Relaxed structures from a DFT study of Cl on Te's site at the intrinsic stacking fault on (111) in CdTe (F-43m)

They can include metastable forms and reference structures, such as a clean host or a free molecule. Learned potentials proposed many of the starting structures, and made any amorphous part.

A guest at one site (Cd60ClTe59, charge +1), relaxed in r2SCAN:
120
Lattice="13.9106 -8.0313 0 0 16.0625 0 0 0 18.9464" pbc="T T T"
Cd 11.598 -4.019 0.011
Cd 4.642 -0.003 0.009
Cd 2.318 4.023 0.009
Cd 6.948 4.012 0.011
Cd 13.904 8.028 0.01
Cd 2.318 12.055 0.011
Te 9.278 0 2.818
Te 13.908 0.004 2.817
Te 11.589 4.012 2.818
Te 4.638 8.036 2.818
Te 9.269 8.031 2.818
Te 6.957 12.044 2.817
Te 11.606 -4.023 2.853
Te 0 0.001 2.853
Te 4.635 0.001 2.853
Te 2.318 4.015 2.853
Te 6.941 4.008 2.853
Te 2.318 12.063 2.853
Cd 2.318 -1.325 3.807
Cd 6.966 -1.345 3.754
Cd 11.595 -1.335 3.764
Cd 0.01 2.671 3.807
Cd 4.625 2.671 3.807
Cd 9.274 2.673 3.764
Cd 13.906 2.679 3.764
Cd 2.318 6.706 3.754
Cd 6.952 6.696 3.764
Cd 11.58 6.686 3.754
Cd 4.64 10.71 3.764
Cd 9.272 10.705 3.764
Te 6.973 -1.349 6.599
Te 11.593 -1.333 6.61
Te 9.277 2.674 6.61
Te 13.905 2.676 6.61
Te 2.318 6.714 6.599
Te 6.954 6.698 6.61
Te 11.574 6.683 6.599
Te 4.641 10.707 6.61
Te 9.269 10.705 6.61
Te 13.906 -5.352 6.676
Te 4.64 2.679 6.675
Te 2.318 14.72 6.676
Cd 4.669 -2.688 7.546
Cd 2.318 1.339 7.506
Cd 6.98 1.316 7.546
Cd 13.878 5.344 7.546
Cd 0.006 5.388 7.547
Cd 4.63 5.388 7.546
Cd 11.566 9.348 7.546
Cd 9.287 -2.685 7.561
Cd 11.592 1.339 7.572
Cd 9.259 5.346 7.561
Cd 2.318 9.386 7.561
Cd 6.955 9.37 7.572
Te 9.294 -2.689 10.406
Te 4.65 -2.631 10.396
Cl 2.318 1.339 10.421
Te 6.922 1.304 10.396
Te 11.592 1.339 10.418
Te 0.046 5.344 10.396
Te 4.59 5.344 10.396
Te 9.253 5.343 10.406
Te 13.896 5.4 10.396
Te 11.624 9.335 10.396
Te 2.318 9.394 10.406
Te 6.955 9.37 10.418
Cd 9.295 -5.367 11.361
Cd 13.846 -5.317 11.381
Cd 6.993 -1.361 11.4
Cd 11.614 -1.351 11.361
Cd 4.701 2.715 11.381
Cd 9.251 2.664 11.361
Cd 2.318 6.737 11.4
Cd 6.933 6.681 11.361
Cd 11.553 6.671 11.4
Cd -0.001 10.734 11.361
Cd 4.637 10.734 11.361
Cd 2.318 14.65 11.381
Te 9.282 -5.359 14.2
Te 2.318 -1.309 14.192
Te 6.966 -1.345 14.226
Te 11.6 -1.343 14.2
Te 0.025 2.663 14.192
Te 4.611 2.663 14.192
Te 9.264 2.672 14.2
Te 2.318 6.707 14.226
Te 6.946 6.688 14.2
Te 11.58 6.686 14.226
Te -0.001 10.719 14.2
Te 4.636 10.719 14.2
Cd 11.592 1.339 15.143
Cd 6.955 9.37 15.143
Cd 4.638 -2.674 15.155
Cd 9.292 -2.688 15.165
Cd 2.318 1.339 15.206
Cd 6.953 1.336 15.155
Cd 9.254 5.344 15.166
Cd 0.002 5.355 15.155
Cd 4.633 5.355 15.155
Cd 13.908 5.357 15.155
Cd 2.318 9.392 15.165
Cd 11.593 9.367 15.155
Te 11.599 -6.69 17.992
Te 4.63 -2.672 17.992
Te 9.283 -2.682 18
Te 2.318 1.339 18.023
Te 6.947 1.341 17.992
Te 11.591 1.339 17.978
Te 0.001 5.347 17.992
Te 4.635 5.347 17.992
Te 9.263 5.349 18
Te 2.318 9.381 18
Te 6.955 9.37 17.978
Te 0.005 13.391 17.992
Cd 9.274 0.002 18.923
Cd 13.908 0 18.923
Cd 11.593 4.015 18.923
Cd 4.638 8.031 18.923
Cd 9.273 8.033 18.923
Cd 6.954 12.046 18.923

A guest at one site (Cd60ClTe59, charge +1), relaxed in r2SCAN:
120
Lattice="13.9106 -8.0313 0 0 16.0625 0 0 0 18.9464" pbc="T T T"
Cd 11.574 -4.012 0.006
Cd 4.636 -0.028 0.013
Cd 13.898 0.013 0.006
Cd 2.293 4.03 0.013
Cd 6.979 4.03 0.013
Cd 11.608 4.02 0.006
Cd 9.285 8.044 0.006
Cd 2.312 12.03 0.006
Cd 6.96 12.03 0.006
Te 6.955 -4.016 2.839
Te 11.591 -4.016 2.839
Te 0.011 0.007 2.81
Te 4.636 0.001 2.842
Te 9.261 0.007 2.81
Te 2.318 4.015 2.842
Te 6.954 4.015 2.842
Te 11.592 4.016 2.839
Te -0.001 8.032 2.839
Te 4.636 8.018 2.81
Te 9.273 8.032 2.839
Te 2.317 12.047 2.839
Cd 9.273 -5.354 3.781
Cd 13.908 -5.358 3.784
Cd 6.959 -1.337 3.784
Cd 11.579 -1.332 3.762
Cd 4.636 2.677 3.785
Cd 9.274 2.673 3.784
Cd 2.321 6.697 3.784
Cd 6.951 6.696 3.784
Cd 11.603 6.7 3.762
Cd -0.001 10.709 3.781
Cd 4.636 10.695 3.762
Cd 2.313 14.725 3.784
Te 9.273 -5.354 6.62
Te 2.317 -1.328 6.627
Te 6.955 -1.328 6.627
Te 11.583 -1.334 6.604
Te 0.008 2.672 6.627
Te 4.636 2.677 6.635
Te 9.264 2.672 6.627
Te 2.327 6.688 6.627
Te 6.945 6.688 6.627
Te 11.6 6.698 6.604
Te -0.001 10.709 6.62
Te 4.636 10.699 6.604
Cd 13.901 -2.672 7.539
Cd 9.281 5.359 7.539
Cd 4.636 13.376 7.539
Cd 11.591 -6.692 7.559
Cd 9.273 -2.677 7.559
Cd 2.326 1.343 7.594
Cd 6.946 1.343 7.594
Cd 11.592 1.339 7.559
Cd 4.636 5.345 7.594
Cd 2.317 9.37 7.559
Cd 6.955 9.37 7.559
Cd -0.001 13.385 7.559
Te 11.589 -6.692 10.408
Te 9.274 -2.679 10.408
Te 13.893 -2.667 10.391
Te 11.594 1.339 10.408
Te 9.29 5.364 10.391
Te 13.909 5.352 10.408
Te 2.316 9.372 10.408
Te 6.956 9.372 10.408
Te 4.636 13.366 10.391
Te 2.313 1.336 10.467
Te 6.959 1.336 10.467
Te 4.636 5.36 10.467
Cd 13.885 -5.331 11.342
Cd 6.947 -1.371 11.342
Cd 4.635 2.677 11.294
Cd 9.298 2.701 11.342
Cd 2.285 6.703 11.342
Cd 6.987 6.703 11.342
Cd 2.325 14.691 11.342
Cd 9.273 -5.354 11.363
Cd 11.581 -1.332 11.362
Cd 11.602 6.699 11.362
Cd -0.001 10.709 11.363
Cd 4.636 10.696 11.362
Te 9.273 -5.354 14.209
Te 2.362 -1.328 14.192
Te 6.91 -1.329 14.191
Te 11.57 -1.326 14.207
Te 0.03 2.711 14.192
Cl 4.634 2.678 14.201
Te 9.242 2.711 14.191
Te 2.304 6.65 14.191
Te 6.968 6.649 14.192
Te 11.612 6.705 14.207
Te -0.001 10.709 14.209
Te 4.636 10.685 14.207
Cd 11.609 -6.678 15.154
Cd 9.251 -2.669 15.154
Cd 13.874 -2.656 15.188
Cd 2.255 1.303 15.168
Cd 7.019 1.301 15.169
Cd 11.573 1.354 15.154
Cd 4.636 5.427 15.168
Cd 9.309 5.375 15.188
Cd 2.313 9.347 15.154
Cd 6.958 9.347 15.154
Cd 4.636 13.344 15.188
Cd 0.021 13.394 15.154
Te 11.602 -6.683 17.989
Te 9.259 -2.673 17.989
Te 13.894 -2.668 18.011
Te 11.581 1.349 17.989
Te 2.356 1.361 17.973
Te 6.915 1.361 17.974
Te 4.636 5.309 17.973
Te 9.288 5.363 18.012
Te 2.314 9.356 17.989
Te 6.958 9.356 17.989
Te 0.013 13.39 17.989
Te 4.636 13.368 18.011
Cd 0.016 0.01 18.917
Cd 9.256 0.01 18.917
Cd 4.636 8.012 18.917

A guest at one site (Cd60ClTe59, charge +1), relaxed in r2SCAN:
120
Lattice="13.9106 -8.0313 0 0 16.0625 0 0 0 18.9464" pbc="T T T"
Cd 4.636 0.011 0.015
Cd 2.327 4.011 0.015
Cd 6.946 4.011 0.015
Te 6.959 -4.018 2.825
Te 11.588 -4.017 2.825
Te 9.288 -0.008 2.819
Te 11.596 4.014 2.825
Te 0 8.036 2.825
Te 4.637 8.048 2.82
Te 9.273 8.036 2.825
Te 13.896 8.023 2.819
Te 2.314 12.045 2.825
Te 4.637 -0.002 2.88
Te 2.316 4.017 2.88
Te 6.957 4.017 2.88
Cd 4.636 2.678 3.712
Cd 9.273 -5.354 3.781
Cd 13.887 -5.373 3.755
Cd 6.983 -1.349 3.755
Cd 11.605 -1.346 3.772
Cd 9.296 2.659 3.755
Cd 2.323 6.722 3.755
Cd 6.95 6.722 3.755
Cd 11.579 6.686 3.772
Cd 0 10.709 3.781
Cd 4.636 10.723 3.772
Cd 2.291 14.714 3.755
Te 9.273 -5.354 6.623
Te 2.356 -1.324 6.601
Te 6.917 -1.324 6.601
Te 11.576 -1.329 6.612
Te 0.031 2.703 6.601
Cl 4.636 2.678 6.627
Te 9.242 2.703 6.6
Te 2.312 6.654 6.601
Te 6.961 6.653 6.601
Te 11.608 6.702 6.612
Te 0 10.709 6.623
Te 4.637 10.69 6.612
Cd 11.61 -6.683 7.569
Cd 9.256 -2.666 7.569
Cd 13.88 -2.659 7.591
Cd 2.254 1.302 7.595
Cd 7.02 1.301 7.595
Cd 11.573 1.349 7.569
Cd 4.636 5.428 7.595
Cd 9.304 5.372 7.592
Cd 2.319 9.349 7.569
Cd 6.954 9.349 7.569
Cd 0.017 13.397 7.569
Cd 4.636 13.35 7.592
Te 11.598 -6.691 10.408
Te 9.269 -2.672 10.408
Te 13.905 -2.674 10.42
Te 11.585 1.34 10.408
Te 2.343 1.353 10.403
Te 6.929 1.353 10.403
Te 4.636 5.325 10.402
Te 9.278 5.357 10.42
Te 2.32 9.364 10.408
Te 6.953 9.364 10.408
Te 0.004 13.391 10.408
Te 4.636 13.38 10.42
Cd 9.273 -5.354 11.357
Cd 2.32 -1.34 11.363
Cd 6.953 -1.34 11.363
Cd 11.584 -1.334 11.374
Cd -0.001 2.68 11.363
Cd 4.636 2.678 11.42
Cd 9.274 2.68 11.363
Cd 2.315 6.692 11.363
Cd 6.958 6.692 11.363
Cd 11.599 6.697 11.374
Cd -0.001 10.709 11.357
Cd 4.636 10.7 11.374
Te 9.273 -5.354 14.197
Te 2.317 -1.331 14.204
Te 6.956 -1.332 14.204
Te 11.6 -1.343 14.212
Te 0.005 2.673 14.204
Te 4.637 2.677 14.239
Te 9.268 2.673 14.204
Te 2.324 6.69 14.204
Te 6.949 6.69 14.204
Te 11.584 6.688 14.212
Te 0 10.709 14.197
Te 4.636 10.718 14.212
Cd 11.59 -6.693 15.143
Cd 9.275 -2.678 15.143
Cd 11.594 1.338 15.143
Cd 13.909 5.353 15.143
Cd 2.318 9.372 15.143
Cd 6.955 9.372 15.143
Cd 4.637 -2.665 15.159
Cd 2.312 1.335 15.171
Cd 6.961 1.335 15.171
Cd 0.01 5.349 15.159
Cd 9.263 5.349 15.159
Cd 4.636 5.362 15.171
Te 4.636 -2.662 18.005
Te 9.276 -2.68 17.984
Te 2.318 1.339 18.013
Te 6.955 1.339 18.013
Te 11.595 1.338 17.984
Te 0.012 5.347 18.005
Te 9.26 5.347 18.005
Te 4.636 5.355 18.013
Te 13.908 5.352 17.984
Te 2.317 9.374 17.984
Te 6.956 9.374 17.984
Te 11.588 9.37 17.984
Cd 6.956 -4.013 18.925
Cd 11.593 -4.018 18.926
Cd 9.283 -0.005 18.921
Cd 11.591 4.014 18.925
Cd 0.002 8.032 18.926
Cd 4.637 8.043 18.921
Cd 9.271 8.032 18.926
Cd 13.9 8.026 18.921
Cd 2.317 12.049 18.925

A guest at one site (Cd60ClTe59, charge +1), relaxed in r2SCAN:
120
Lattice="13.9106 -8.0313 0 0 16.0625 0 0 0 18.9464" pbc="T T T"
Cd 11.56 -3.998 0.017
Cd 4.7 -0.037 0.017
Cd 6.985 4.033 0.017
Cd 2.317 4.09 0.017
Cd 13.845 7.994 0.017
Cd 2.317 12.011 0.017
Te 11.576 -4.007 2.842
Te 0.038 0.022 2.819
Te 4.597 0.022 2.819
Te 9.261 0.009 2.829
Te 13.908 -0.015 2.829
Te 2.317 3.971 2.819
Te 6.969 4.024 2.842
Te 11.605 4.022 2.829
Te 4.638 8.016 2.829
Te 9.285 8.04 2.83
Te 2.318 12.03 2.842
Te 6.941 12.053 2.83
Cd 13.882 -5.338 3.798
Cd 6.938 -1.329 3.764
Cd 11.579 -1.327 3.787
Cd 4.663 2.693 3.798
Cd 9.289 2.682 3.787
Cd 13.906 2.661 3.787
Cd 2.317 6.674 3.764
Cd 6.966 6.704 3.787
Cd 11.607 6.702 3.764
Cd 4.64 10.692 3.787
Cd 9.257 10.713 3.787
Cd 2.318 14.692 3.798
Te 9.271 -5.353 6.621
Te 2.318 -1.339 6.626
Te 6.941 -1.331 6.604
Te 11.589 -1.338 6.621
Te -0.001 2.677 6.626
Te 4.636 2.677 6.625
Te 9.274 2.678 6.621
Te 2.317 6.678 6.604
Te 6.956 6.693 6.621
Te 11.604 6.7 6.605
Te -0.001 10.706 6.621
Te 4.636 10.706 6.621
Cd 11.588 -6.691 7.575
Cd 9.262 -2.671 7.555
Cd 13.907 -2.675 7.575
Cd 2.317 1.339 7.57
Cd 6.957 1.34 7.575
Cd 11.591 1.339 7.569
Cd 4.639 5.356 7.575
Cd 9.283 5.36 7.555
Cd 2.317 9.358 7.555
Cd 6.954 9.37 7.569
Cd -0.001 13.382 7.575
Cd 4.636 13.382 7.575
Te 11.598 -6.687 10.422
Te 9.271 -2.676 10.401
Te 13.908 -2.686 10.422
Te 2.317 1.338 10.422
Te 6.947 1.344 10.422
Te 11.591 1.338 10.412
Te 4.637 5.345 10.422
Te 9.275 5.355 10.401
Te 2.317 9.367 10.401
Te 6.954 9.37 10.412
Te 0.007 13.389 10.422
Te 4.628 13.389 10.422
Cd 6.956 -1.339 11.346
Cd 2.317 6.694 11.346
Cd 11.59 6.692 11.346
Cd 9.271 -5.351 11.351
Cd 2.317 -1.329 11.382
Cd 11.587 -1.339 11.351
Cd 0.008 2.672 11.382
Cd 4.627 2.672 11.382
Cd 9.275 2.68 11.351
Cd 6.958 6.693 11.351
Cd 0.001 10.705 11.351
Cd 4.634 10.705 11.351
Te 6.966 -1.345 14.197
Te 11.588 -1.336 14.202
Te 9.277 2.678 14.202
Te 13.909 2.673 14.202
Te 2.317 6.706 14.196
Te 6.957 6.695 14.202
Te 11.58 6.686 14.197
Te 4.637 10.704 14.202
Te 9.269 10.709 14.202
Te 13.908 -5.353 14.252
Te 4.638 2.678 14.252
Te 2.318 14.722 14.252
Cd 4.662 -2.689 15.131
Cd 2.318 1.338 15.086
Cd 6.977 1.322 15.131
Cd 13.884 5.343 15.131
Cd 0.002 5.382 15.131
Cd 4.633 5.382 15.131
Cd 11.569 9.353 15.131
Cd 9.282 -2.682 15.153
Cd 11.591 1.339 15.154
Cd 9.264 5.349 15.153
Cd 2.317 9.38 15.153
Cd 6.954 9.37 15.154
Te 11.621 -6.667 17.977
Te 9.255 -2.667 17.993
Te 13.902 -2.716 17.976
Cl 2.318 1.339 17.989
Te 11.591 1.339 17.996
Te 6.924 1.365 17.976
Te 4.644 5.315 17.976
Te 9.291 5.364 17.993
Te 2.317 9.349 17.993
Te 6.954 9.37 17.996
Te 0.037 13.398 17.976
Te 4.598 13.398 17.976
Cd 9.256 0.012 18.942
Cd 13.907 -0.021 18.942
Cd 11.61 4.024 18.942
Cd 4.638 8.01 18.942
Cd 9.29 8.044 18.942
Cd 6.935 12.055 18.942

A guest at one site (Cd60ClTe59, charge +1), relaxed in r2SCAN:
120
Lattice="13.9106 -8.0313 0 0 16.0625 0 0 0 18.9464" pbc="T T T"
Cl 13.909 -8.031 2.831
Te 11.585 -4.054 2.814
Te 6.937 -4.005 2.829
Te 4.606 0.026 2.814
Te 9.273 0.001 2.836
Te 2.324 3.977 2.814
Te 6.972 4.026 2.829
Te 11.628 4.03 2.814
Te -0.001 8.011 2.829
Te 4.636 8.031 2.836
Te 9.304 8.057 2.814
Te 2.281 12.061 2.814
Cd 9.243 -5.336 3.799
Cd 2.383 -1.376 3.804
Cd 11.59 -1.359 3.78
Cd 6.938 -1.326 3.78
Cd 4.666 2.695 3.799
Cd 9.292 2.686 3.78
Cd -0.001 2.752 3.803
Cd 2.32 6.672 3.78
Cd 6.972 6.705 3.78
Cd 11.528 6.657 3.803
Cd -0.001 10.674 3.799
Cd 4.617 10.717 3.78
Te 9.26 -5.346 6.624
Te 11.588 -1.353 6.615
Te 2.279 -1.316 6.606
Te 6.943 -1.328 6.615
Te -0.001 2.633 6.605
Te 4.65 2.685 6.624
Te 9.288 2.683 6.615
Te 2.321 6.678 6.615
Te 6.966 6.703 6.615
Te 11.63 6.716 6.605
Te -0.001 10.694 6.624
Te 4.622 10.714 6.615
Cd 11.564 -6.677 7.591
Cd 4.62 -2.668 7.552
Cd 9.259 -2.668 7.577
Cd 6.969 1.347 7.577
Cd 11.591 1.323 7.577
Cd 2.345 1.355 7.59
Cd -0.001 5.336 7.552
Cd 4.65 5.363 7.577
Cd 9.289 5.364 7.552
Cd 2.318 9.354 7.577
Cd 6.941 9.378 7.577
Cd -0.001 13.354 7.591
Te 11.591 -6.692 10.423
Te 4.626 -2.67 10.396
Te 9.269 -2.679 10.415
Te 2.318 1.339 10.423
Te 6.954 1.344 10.415
Te 11.596 1.337 10.415
Te -0.001 5.342 10.396
Te 4.64 5.352 10.415
Te 9.284 5.361 10.396
Te 2.313 9.368 10.415
Te 6.955 9.375 10.415
Te -0.001 13.385 10.423
Cd 9.272 -5.353 11.376
Cd 2.317 -1.338 11.374
Cd 6.948 -1.337 11.352
Cd 11.593 -1.344 11.352
Cd -0.001 2.677 11.374
Cd 4.637 2.678 11.376
Cd 9.277 2.682 11.352
Cd 2.316 6.687 11.352
Cd 6.961 6.694 11.352
Cd 11.592 6.693 11.374
Cd -0.001 10.707 11.376
Cd 4.632 10.714 11.352
Te 9.285 -5.361 14.224
Te 2.317 -1.338 14.221
Te 6.956 -1.34 14.198
Te 11.592 -1.336 14.198
Te -0.001 2.677 14.221
Te 4.624 2.67 14.224
Te 9.271 2.677 14.198
Te 2.317 6.695 14.198
Te 6.953 6.692 14.198
Te 11.592 6.694 14.221
Te -0.001 10.723 14.224
Te 4.638 10.708 14.198
Cd 4.643 -2.681 15.137
Cd 9.275 -2.675 15.14
Cd 6.955 1.336 15.14
Cd 11.589 1.34 15.14
Cd -0.001 5.363 15.137
Cd 4.634 5.357 15.14
Cd 9.266 5.35 15.137
Cd 2.32 9.371 15.14
Cd 6.954 9.368 15.14
Cd 11.602 -6.699 15.174
Cd 2.307 1.333 15.174
Cd -0.001 13.399 15.174
Te 11.59 -6.691 18.04
Te 4.649 -2.684 17.982
Te 9.272 -2.672 17.986
Te 2.319 1.34 18.04
Te 6.959 1.338 17.987
Te 11.588 1.336 17.986
Te 9.26 5.347 17.982
Te -0.001 5.37 17.982
Te 4.637 5.359 17.986
Te 2.321 9.367 17.987
Te 6.95 9.369 17.986
Te -0.001 13.384 18.04
Cd 6.966 -4.022 18.935
Cd 11.595 -3.987 18.916
Cd -0.001 0.001 18.877
Cd 4.659 -0.017 18.916
Cd 9.273 0.001 18.943
Cd 2.314 4.044 18.916
Cd 6.943 4.01 18.935
Cd 11.565 4.005 18.916
Cd -0.001 8.045 18.936
Cd 4.636 8.032 18.943
Cd 9.25 8.014 18.916
Cd 2.344 12.037 18.916
